Relaxed surfaces of Ni8Ir (I4/mmm)

Miller indices refer to the conventional cell with roughly a = 7.6 Å, c = 3.6 Å. A slab's termination, or an adsorbate's site, needn't be the most stable one. Unless it was free, the lattice is the bulk crystal's, which may come from another functional.

A (301) slab (5 Ir and 40 Ni atoms, net moment 36.5 μB), relaxed in r2SCAN:
45
Lattice="7.4813 0 0 3.7406 6.5083 0 0 0 22.5147" pbc="T T F"
Ni 2.5 1.42 7.206
Ni 4.981 1.42 7.206
Ni 7.481 1.481 7.2
Ir 3.741 3.586 7.193
Ni 6.252 3.609 7.215
Ni 8.711 3.609 7.215
Ni 5.026 5.765 7.199
Ni 7.481 5.785 7.234
Ni 9.936 5.765 7.199
Ni 2.517 0.005 9.233
Ni 4.965 0.005 9.233
Ni 1.266 2.181 9.209
Ni 3.741 2.151 9.219
Ni 6.215 2.181 9.209
Ni 5.002 4.332 9.223
Ni 9.96 4.332 9.223
Ni 7.481 4.356 9.208
Ir 3.741 6.507 9.183
Ni 3.741 0.748 11.245
Ni 1.261 0.733 11.26
Ni 6.221 0.733 11.26
Ni 2.513 2.906 11.257
Ni 4.968 2.906 11.257
Ir 7.481 2.906 11.257
Ni 3.741 5.063 11.27
Ni 6.221 5.079 11.254
Ni 8.742 5.079 11.254
Ni 2.479 1.479 13.292
Ni 5.002 1.479 13.292
Ni 7.481 1.455 13.306
Ni 6.215 3.63 13.305
Ni 8.747 3.63 13.305
Ni 3.741 3.66 13.296
Ni 4.965 5.806 13.282
Ir 7.481 5.813 13.332
Ni 9.998 5.806 13.282
Ni 2.455 0.046 15.316
Ni 5.026 0.046 15.316
Ni 7.481 0.026 15.281
Ir 3.741 2.226 15.321
Ni 6.252 2.202 15.3
Ni 8.711 2.202 15.3
Ni 7.481 4.331 15.315
Ni 4.981 4.391 15.309
Ni 9.982 4.391 15.309

A (301) slab with O added as an adsorbate (5 Ir, 40 Ni and 1 O atoms, net moment 37.2 μB), relaxed in r2SCAN with the first 27 atoms held:
46
Lattice="7.4813 0 0 3.7406 6.5083 0 0 0 22.5147" pbc="T T F"
Ir 3.741 3.586 5.943
Ni 5.026 5.765 5.949
Ni 9.936 5.765 5.949
Ni 2.5 1.42 5.956
Ni 4.981 1.42 5.956
Ni 7.481 1.481 5.95
Ni 6.252 3.609 5.965
Ni 8.711 3.609 5.965
Ni 7.481 5.785 5.984
Ir 3.741 6.507 7.933
Ni 2.517 0.005 7.983
Ni 4.965 0.005 7.983
Ni 1.266 2.181 7.959
Ni 3.741 2.151 7.969
Ni 6.215 2.181 7.959
Ni 5.002 4.332 7.973
Ni 9.96 4.332 7.973
Ni 7.481 4.356 7.958
Ni 1.261 0.733 10.01
Ni 3.741 0.748 9.995
Ni 6.221 0.733 10.01
Ni 2.513 2.906 10.007
Ni 4.968 2.906 10.007
Ir 7.481 2.906 10.007
Ni 3.741 5.063 10.02
Ni 6.221 5.079 10.004
Ni 8.742 5.079 10.004
Ni 3.74 3.655 12.033
Ni 4.969 5.813 12.021
Ni 9.993 5.812 12.021
Ni 2.471 1.481 12.05
Ni 5.009 1.481 12.05
Ni 7.481 1.458 12.057
Ni 6.222 3.629 12.06
Ni 8.74 3.629 12.06
Ir 7.481 5.801 12.087
Ir 3.74 2.225 14.045
Ni 4.947 4.411 14.041
Ni 10.015 4.411 14.041
Ni 3.74 6.501 14.013
Ni 2.46 0.037 14.06
Ni 5.02 0.037 14.06
Ni 1.268 2.175 14.134
Ni 6.212 2.175 14.134
Ni 7.481 4.416 14.165
O 7.481 2.909 15.205

A (301) slab with O added as an adsorbate (5 Ir, 40 Ni and 1 O atoms, net moment 37.4 μB), relaxed in r2SCAN with the first 27 atoms held:
46
Lattice="7.4813 0 0 3.7406 6.5083 0 0 0 22.5147" pbc="T T F"
Ir 3.741 3.586 5.943
Ni 5.026 5.765 5.949
Ni 9.936 5.765 5.949
Ni 2.5 1.42 5.956
Ni 4.981 1.42 5.956
Ni 7.481 1.481 5.95
Ni 6.252 3.609 5.965
Ni 8.711 3.609 5.965
Ni 7.481 5.785 5.984
Ir 3.741 6.507 7.933
Ni 2.517 0.005 7.983
Ni 4.965 0.005 7.983
Ni 1.266 2.181 7.959
Ni 3.741 2.151 7.969
Ni 6.215 2.181 7.959
Ni 5.002 4.332 7.973
Ni 9.96 4.332 7.973
Ni 7.481 4.356 7.958
Ni 1.261 0.733 10.01
Ni 3.741 0.748 9.995
Ni 6.221 0.733 10.01
Ni 2.513 2.906 10.007
Ni 4.968 2.906 10.007
Ir 7.481 2.906 10.007
Ni 3.741 5.063 10.02
Ni 6.221 5.079 10.004
Ni 8.742 5.079 10.004
Ni 7.481 1.448 12.037
Ni 2.478 1.484 12.044
Ni 5.004 1.484 12.044
Ni 3.741 3.662 12.029
Ni 4.957 5.806 12.036
Ni 10.005 5.806 12.036
Ni 6.214 3.617 12.071
Ni 8.749 3.617 12.071
Ir 7.481 5.809 12.062
Ir 3.741 2.237 14.049
Ni 2.498 0.025 14.057
Ni 4.984 0.025 14.057
Ni 7.481 0.002 14.089
Ni 6.219 2.221 14.149
Ni 8.743 2.221 14.149
Ni 4.978 4.396 14.054
Ni 7.481 4.377 14.059
Ni 9.985 4.396 14.054
O 7.481 1.442 15.229

A (301) slab with O added as an adsorbate (5 Ir, 40 Ni and 1 O atoms, net moment 36.6 μB), relaxed in r2SCAN with the first 27 atoms held:
46
Lattice="7.4813 0 0 3.7406 6.5083 0 0 0 22.5147" pbc="T T F"
Ir 3.741 3.586 5.943
Ni 5.026 5.765 5.949
Ni 9.936 5.765 5.949
Ni 2.5 1.42 5.956
Ni 4.981 1.42 5.956
Ni 7.481 1.481 5.95
Ni 6.252 3.609 5.965
Ni 8.711 3.609 5.965
Ni 7.481 5.785 5.984
Ir 3.741 6.507 7.933
Ni 2.517 0.005 7.983
Ni 4.965 0.005 7.983
Ni 1.266 2.181 7.959
Ni 3.741 2.151 7.969
Ni 6.215 2.181 7.959
Ni 5.002 4.332 7.973
Ni 9.96 4.332 7.973
Ni 7.481 4.356 7.958
Ni 1.261 0.733 10.01
Ni 3.741 0.748 9.995
Ni 6.221 0.733 10.01
Ni 2.513 2.906 10.007
Ni 4.968 2.906 10.007
Ir 7.481 2.906 10.007
Ni 3.741 5.063 10.02
Ni 6.221 5.079 10.004
Ni 8.742 5.079 10.004
Ni 2.486 1.49 12.047
Ni 4.99 1.483 12.026
Ni 3.735 3.645 12.05
Ni 6.213 3.637 12.047
Ni 4.956 5.814 12.029
Ni 9.991 5.794 12.039
Ni 7.491 1.466 12.061
Ni 8.751 3.634 12.053
Ir 7.483 5.823 12.072
Ni 7.459 0.04 14.016
Ni 5.002 0.075 14.044
Ni 6.217 2.216 14.016
Ni 4.986 4.415 14.044
Ni 2.436 0.014 14.059
Ir 3.756 2.214 14.144
Ni 8.638 2.199 14.114
Ni 7.412 4.367 14.06
Ni 9.931 4.451 14.122
O 2.366 2.998 15.281

A (301) slab with H added as an adsorbate (1 H, 5 Ir and 40 Ni atoms, net moment 37.1 μB), relaxed in r2SCAN with the first 27 atoms held:
46
Lattice="7.4813 0 0 3.7406 6.5083 0 0 0 22.5147" pbc="T T F"
Ir 3.741 3.586 5.943
Ni 5.026 5.765 5.949
Ni 9.936 5.765 5.949
Ni 2.5 1.42 5.956
Ni 4.981 1.42 5.956
Ni 7.481 1.481 5.95
Ni 6.252 3.609 5.965
Ni 8.711 3.609 5.965
Ni 7.481 5.785 5.984
Ir 3.741 6.507 7.933
Ni 2.517 0.005 7.983
Ni 4.965 0.005 7.983
Ni 1.266 2.181 7.959
Ni 3.741 2.151 7.969
Ni 6.215 2.181 7.959
Ni 5.002 4.332 7.973
Ni 9.96 4.332 7.973
Ni 7.481 4.356 7.958
Ni 1.261 0.733 10.01
Ni 3.741 0.748 9.995
Ni 6.221 0.733 10.01
Ni 2.513 2.906 10.007
Ni 4.968 2.906 10.007
Ir 7.481 2.906 10.007
Ni 3.741 5.063 10.02
Ni 6.221 5.079 10.004
Ni 8.742 5.079 10.004
Ni 2.473 1.478 12.047
Ni 5.008 1.478 12.048
Ni 6.216 3.631 12.05
Ni 3.741 3.658 12.04
Ni 4.966 5.808 12.029
Ni 9.997 5.808 12.029
Ni 7.481 1.458 12.052
Ni 8.746 3.631 12.05
Ir 7.481 5.806 12.089
Ni 7.481 0.015 14.023
Ni 2.456 0.042 14.067
Ni 5.024 0.042 14.067
Ir 3.74 2.225 14.057
Ni 6.237 2.198 14.075
Ni 8.725 2.198 14.075
Ni 7.48 4.34 14.072
Ni 4.97 4.395 14.051
Ni 9.992 4.395 14.051
H 7.48 2.873 14.99

A (301) slab with H added as an adsorbate (1 H, 5 Ir and 40 Ni atoms, net moment 37 μB), relaxed in r2SCAN with the first 27 atoms held:
46
Lattice="7.4813 0 0 3.7406 6.5083 0 0 0 22.5147" pbc="T T F"
Ir 3.741 3.586 5.943
Ni 5.026 5.765 5.949
Ni 9.936 5.765 5.949
Ni 2.5 1.42 5.956
Ni 4.981 1.42 5.956
Ni 7.481 1.481 5.95
Ni 6.252 3.609 5.965
Ni 8.711 3.609 5.965
Ni 7.481 5.785 5.984
Ir 3.741 6.507 7.933
Ni 2.517 0.005 7.983
Ni 4.965 0.005 7.983
Ni 1.266 2.181 7.959
Ni 3.741 2.151 7.969
Ni 6.215 2.181 7.959
Ni 5.002 4.332 7.973
Ni 9.96 4.332 7.973
Ni 7.481 4.356 7.958
Ni 1.261 0.733 10.01
Ni 3.741 0.748 9.995
Ni 6.221 0.733 10.01
Ni 2.513 2.906 10.007
Ni 4.968 2.906 10.007
Ir 7.481 2.906 10.007
Ni 3.741 5.063 10.02
Ni 6.221 5.079 10.004
Ni 8.742 5.079 10.004
Ni 2.488 1.486 12.042
Ni 4.997 1.481 12.035
Ni 3.736 3.656 12.038
Ni 4.965 5.812 12.035
Ni 9.992 5.807 12.034
Ni 7.485 1.459 12.058
Ni 6.208 3.631 12.05
Ni 8.743 3.63 12.054
Ir 7.475 5.815 12.08
Ni 7.462 0.021 14.027
Ni 6.242 2.206 14.034
Ni 4.973 4.389 14.042
Ni 9.977 4.402 14.049
Ni 2.438 0.031 14.079
Ni 5.029 0.042 14.06
Ir 3.752 2.235 14.114
Ni 8.686 2.195 14.062
Ni 7.475 4.33 14.058
H 2.525 1.533 15.112

A (301) slab (6 Ir and 48 Ni atoms, net moment 44 μB), relaxed in r2SCAN:
54
Lattice="7.4813 0 0 3.7406 6.5083 0 0 0 24.5554" pbc="T T F"
Ni 2.499 1.421 7.209
Ni 4.982 1.421 7.209
Ni 7.481 1.479 7.203
Ir 3.741 3.587 7.192
Ni 6.253 3.612 7.221
Ni 8.709 3.612 7.221
Ni 5.023 5.767 7.197
Ni 7.481 5.783 7.238
Ni 9.94 5.767 7.197
Ni 2.515 0.005 9.232
Ni 4.966 0.005 9.232
Ni 1.267 2.177 9.214
Ni 3.741 2.151 9.216
Ni 6.214 2.177 9.214
Ni 5.001 4.332 9.223
Ni 9.962 4.332 9.223
Ni 7.481 4.359 9.212
Ir 3.741 6.505 9.186
Ni 3.741 0.752 11.242
Ir 7.481 2.903 11.247
Ni 6.218 5.077 11.249
Ni 8.745 5.077 11.249
Ni 1.256 0.727 11.265
Ni 6.225 0.727 11.265
Ni 2.514 2.905 11.256
Ni 4.967 2.905 11.256
Ni 3.741 5.067 11.271
Ni 2.485 1.482 13.29
Ni 4.997 1.482 13.29
Ni 7.481 1.456 13.314
Ni 6.218 3.64 13.307
Ni 8.745 3.64 13.307
Ni 3.741 3.65 13.284
Ni 4.967 5.812 13.299
Ir 7.481 5.814 13.308
Ni 9.995 5.812 13.299
Ni 2.473 0.031 15.342
Ni 5.008 0.031 15.342
Ni 7.481 0.058 15.339
Ni 6.256 2.204 15.324
Ni 8.706 2.204 15.324
Ni 5.001 4.385 15.332
Ni 7.481 4.358 15.343
Ni 9.962 4.385 15.332
Ir 3.741 2.212 15.369
Ni 1.242 0.787 17.346
Ni 6.24 0.787 17.346
Ni 7.481 2.934 17.318
Ni 6.253 5.105 17.335
Ni 8.709 5.105 17.335
Ni 3.741 0.729 17.353
Ni 2.459 2.95 17.358
Ni 5.023 2.95 17.358
Ir 3.741 5.13 17.363

A (110) slab (2 Ir and 16 Ni atoms, net moment 14.2 μB), relaxed in r2SCAN:
18
Lattice="3.5506 0 0 1.7753 5.29 0 0 0 23.1684" pbc="T T F"
Ni 0 0 7.185
Ni 1.775 1.835 7.257
Ni 3.551 3.455 7.257
Ir 1.775 0 8.867
Ni 3.551 1.777 8.969
Ni 1.775 3.513 8.969
Ni 0 0 10.717
Ni 1.775 1.766 10.723
Ni 3.551 3.524 10.723
Ni 3.551 1.766 12.446
Ni 1.775 3.524 12.446
Ni 1.775 0 12.451
Ni 1.775 1.777 14.199
Ni 3.551 3.513 14.199
Ir 0 0 14.301
Ni 3.551 1.835 15.912
Ni 1.775 3.455 15.912
Ni 1.775 0 15.983

A (101) slab (4 Ir and 32 Ni atoms, net moment 28.7 μB), relaxed in r2SCAN:
36
Lattice="5.58 0 0 0.5648 5.5513 0 0 0 26.0983" pbc="T T F"
Ni 2.274 0.325 7.317
Ni 0.554 2.23 7.317
Ni 4.426 3.998 7.345
Ir 6.136 5.543 8.095
Ni 3.89 1.859 8.246
Ni 2.243 3.681 8.246
Ni 1.695 1.531 9.329
Ni 5.59 3.353 9.348
Ni 3.902 5.222 9.348
Ni 5.027 1.166 10.344
Ni 1.669 4.883 10.344
Ni 3.325 3.004 10.379
Ni 2.763 0.845 11.451
Ni 1.12 2.663 11.451
Ir 5.016 4.531 11.462
Ni 0.556 0.502 12.511
Ni 4.455 2.311 12.489
Ni 2.75 4.198 12.489
Ni 3.88 0.178 13.609
Ni 2.2 1.988 13.587
Ni 0.57 3.842 13.609
Ni 5.573 1.645 14.647
Ir 3.885 3.51 14.637
Ni 2.201 5.378 14.647
Ni 5.575 5.037 15.719
Ni 3.309 1.323 15.755
Ni 1.651 3.158 15.755
Ni 1.061 0.959 16.769
Ni 4.999 2.819 16.751
Ni 3.311 4.688 16.751
Ni 4.446 0.631 17.852
Ni 1.077 4.359 17.852
Ir 2.765 2.498 18.003
Ni 2.202 0.26 18.781
Ni 0.481 2.165 18.781
Ni 4.475 4.043 18.753

A (411) slab (7 Ir and 56 Ni atoms, net moment 51.3 μB), relaxed in r2SCAN:
63
Lattice="7.5067 0 0 1.2088 8.1924 0 0 0 25.1251" pbc="T T F"
Ni 1.279 0.116 7.25
Ni 6.219 0.022 7.266
Ni 3.808 0.12 7.304
Ni 1.217 6.211 7.764
Ni 6.233 6.21 7.76
Ir 3.74 6.25 7.756
Ni 2.476 4.177 8.31
Ni 4.993 4.172 8.296
Ni 7.48 4.191 8.321
Ni 3.707 2.113 8.739
Ni 6.251 2.125 8.731
Ni 1.247 2.14 8.791
Ir 0.012 0.031 9.306
Ni 2.517 0.022 9.342
Ni 6.204 8.178 9.334
Ni 2.461 6.078 9.9
Ni 4.992 6.075 9.891
Ni 7.468 6.081 9.906
Ni 1.209 3.995 10.404
Ni 3.728 4.005 10.4
Ni 6.245 4.013 10.421
Ni 2.471 1.892 10.937
Ir 4.989 1.902 10.898
Ni 7.499 1.917 10.957
Ni 2.458 8.005 11.504
Ni 4.946 7.988 11.483
Ni 7.461 8 11.498
Ni 1.208 5.928 12.032
Ni 3.723 5.931 12.021
Ni 6.207 5.92 12.021
Ir 2.468 3.821 12.563
Ni 4.981 3.826 12.558
Ni 7.462 3.816 12.567
Ni 1.213 1.711 13.104
Ni 3.729 1.714 13.094
Ni 6.236 1.722 13.104
Ni 1.199 7.846 13.642
Ni 3.688 7.83 13.621
Ni 6.192 7.835 13.627
Ni 2.465 5.75 14.188
Ni 4.944 5.725 14.168
Ir 7.454 5.74 14.227
Ni 1.209 3.637 14.725
Ni 3.728 3.647 14.721
Ni 6.198 3.629 14.704
Ni 2.476 1.564 15.225
Ni 4.975 1.562 15.219
Ni 7.452 1.567 15.234
Ni 2.42 7.621 15.784
Ir 4.925 7.611 15.819
Ni 7.448 7.657 15.791
Ni 3.69 5.503 16.334
Ni 1.229 5.53 16.386
Ni 6.192 5.518 16.394
Ni 2.461 3.466 16.815
Ni 4.963 3.451 16.804
Ni 7.451 3.47 16.83
Ir 1.197 1.392 17.369
Ni 3.72 1.432 17.361
Ni 6.21 1.432 17.365
Ni 1.128 7.522 17.821
Ni 3.658 7.527 17.875
Ni 6.224 7.62 17.86

A (211) slab (5 Ir and 40 Ni atoms, net moment 36.9 μB), relaxed in r2SCAN:
45
Lattice="5.58 0 0 -1.6945 7.3129 0 0 0 25.696" pbc="T T F"
Ni 1.677 1.699 7.308
Ni 1.086 4.11 7.322
Ni 0.562 6.514 7.289
Ni -0.544 2.471 7.963
Ni -1.113 4.88 7.969
Ir -1.662 7.312 7.967
Ni 3.373 0.78 8.746
Ni 2.802 3.249 8.768
Ni 2.239 5.646 8.787
Ni 1.13 1.554 9.607
Ni 0.564 4.005 9.62
Ni -0.011 6.424 9.607
Ir 4.431 2.32 10.406
Ni 3.872 4.773 10.398
Ni 3.3 7.183 10.412
Ni 2.765 0.645 11.233
Ni 2.193 3.084 11.231
Ni 1.624 5.548 11.218
Ni 0.557 1.427 12.04
Ni -0.009 3.879 12.035
Ni -0.575 6.324 12.022
Ir 3.321 4.648 12.848
Ni 2.756 7.098 12.832
Ni 3.886 2.198 12.864
Ni 2.199 0.557 13.656
Ni 1.636 2.973 13.674
Ni 1.07 5.418 13.661
Ni -0.01 1.339 14.464
Ni -0.562 3.748 14.478
Ni -1.132 6.212 14.465
Ni 3.341 2.113 15.284
Ni 2.77 4.523 15.298
Ir 2.21 6.976 15.29
Ni 1.626 0.43 16.089
Ni 1.073 2.872 16.089
Ni 0.498 5.292 16.076
Ni 4.403 3.651 16.909
Ni 3.839 6.047 16.928
Ni 4.962 1.203 16.95
Ir 2.723 1.985 17.729
Ni 2.174 4.416 17.727
Ni 1.606 6.826 17.733
Ni 1.079 0.285 18.388
Ni 0.5 2.782 18.407
Ni -0.024 5.186 18.374

A (100) slab (3 Ir and 24 Ni atoms, net moment 22.2 μB), relaxed in r2SCAN:
27
Lattice="3.5506 0 0 0 7.4813 0 0 0 24.3174" pbc="T T F"
Ni 0 0 7.3
Ni 0 2.444 7.263
Ni 0 5.037 7.263
Ir 1.775 3.741 8.329
Ni 1.775 1.217 8.422
Ni 1.775 6.264 8.422
Ni 0 0 9.677
Ni 0 2.486 9.675
Ni 0 4.995 9.675
Ni 1.775 1.267 10.908
Ni 1.775 3.741 10.916
Ni 1.775 6.214 10.908
Ir 0 0 12.159
Ni 0 2.519 12.159
Ni 0 4.962 12.159
Ni 1.775 1.267 13.41
Ni 1.775 3.741 13.401
Ni 1.775 6.214 13.41
Ni 0 0 14.641
Ni 0 2.486 14.643
Ni 0 4.995 14.643
Ni 1.775 1.217 15.896
Ni 1.775 6.264 15.896
Ir 1.775 3.741 15.989
Ni 0 0 17.017
Ni 0 2.444 17.055
Ni 0 5.037 17.055

A (310) slab (5 Ir and 40 Ni atoms, net moment 36.2 μB), relaxed in r2SCAN:
45
Lattice="3.5506 0 0 1.7753 11.8289 0 0 0 26.9658" pbc="T T F"
Ni 1.776 8.6 7.311
Ni 3.553 7.093 8.126
Ni 1.775 11.084 8.067
Ir 3.55 9.511 8.675
Ni 1.775 5.63 8.798
Ni 3.555 1.563 8.859
Ni 1.776 0.048 9.549
Ni 3.55 3.939 9.498
Ni 1.776 7.904 9.592
Ni 1.778 2.356 10.288
Ni 3.551 6.322 10.37
Ni 1.777 10.278 10.356
Ni 3.541 0.798 11.12
Ir 1.776 4.703 11.069
Ni 3.55 8.686 11.132
Ni 3.552 3.136 11.908
Ni 1.776 7.108 11.925
Ni 3.55 11.03 11.901
Ni 1.775 1.602 12.686
Ni 3.551 5.515 12.705
Ni 1.775 9.44 12.689
Ir 0 0 13.483
Ni 1.774 3.943 13.502
Ni 3.551 7.886 13.464
Ni 3.551 2.389 14.277
Ni 1.775 6.314 14.261
Ni 3.551 10.227 14.28
Ni 3.55 4.721 15.041
Ni 1.776 0.799 15.064
Ni 1.774 8.693 15.058
Ni 1.775 3.143 15.834
Ni 1.785 11.031 15.846
Ir 3.55 7.126 15.897
Ni 3.549 1.551 16.61
Ni 1.775 5.507 16.596
Ni 3.548 9.473 16.678
Ni 3.55 3.925 17.373
Ni 3.549 11.781 17.417
Ni 1.776 7.89 17.468
Ni 1.771 10.266 18.107
Ni 3.551 6.199 18.167
Ir 1.776 2.318 18.291
Ni 1.773 4.736 18.84
Ni 3.551 0.745 18.898
Ni 3.55 3.228 19.655

A (210) slab (7 Ir and 56 Ni atoms, net moment 50.3 μB), relaxed in r2SCAN:
63
Lattice="3.5506 0 0 0 16.7286 0 0 0 27.7329" pbc="T T F"
Ni 0 14.402 7.313
Ni 1.775 12.797 7.91
Ni 0 0.021 8.406
Ni 0 11.268 8.369
Ir 1.775 15.112 8.786
Ni 1.775 9.495 8.864
Ni 0 2.197 9.506
Ni 0 7.773 9.497
Ni 0 13.399 9.48
Ni 1.775 0.603 9.984
Ni 1.775 6.222 9.999
Ni 1.775 11.729 10.031
Ni 0 4.463 10.463
Ir 0 10.015 10.463
Ni 0 15.639 10.558
Ni 1.775 2.787 11.03
Ni 1.775 8.354 11.105
Ni 1.775 13.95 11.108
Ni 0 1.125 11.64
Ni 0 6.707 11.64
Ni 0 12.273 11.676
Ir 1.775 5.003 12.128
Ni 1.775 10.594 12.228
Ni 1.775 16.16 12.192
Ni 0 3.332 12.737
Ni 0 8.927 12.775
Ni 0 14.475 12.753
Ni 1.775 1.7 13.297
Ni 1.775 7.262 13.315
Ni 1.775 12.828 13.306
Ir 0 0 13.866
Ni 0 5.575 13.854
Ni 0 11.154 13.879
Ni 1.775 3.901 14.427
Ni 1.775 9.467 14.418
Ni 1.775 15.029 14.436
Ni 0 2.254 14.98
Ni 0 7.801 14.958
Ni 0 13.396 14.996
Ni 1.775 0.568 15.541
Ni 1.775 6.135 15.505
Ir 1.775 11.726 15.605
Ni 0 4.456 16.057
Ni 0 10.022 16.093
Ni 0 15.603 16.093
Ni 1.775 2.779 16.625
Ni 1.775 8.375 16.628
Ni 1.775 13.942 16.703
Ni 0 1.09 17.175
Ir 0 6.714 17.27
Ni 0 12.266 17.27
Ni 1.775 5 17.702
Ni 1.775 10.507 17.734
Ni 1.775 16.125 17.749
Ni 0 8.956 18.236
Ni 0 14.531 18.227
Ni 0 3.329 18.252
Ir 1.775 1.617 18.946
Ni 1.775 7.234 18.869
Ni 0 16.707 19.327
Ni 0 5.461 19.363
Ni 1.775 3.932 19.823
Ni 0 2.327 20.42
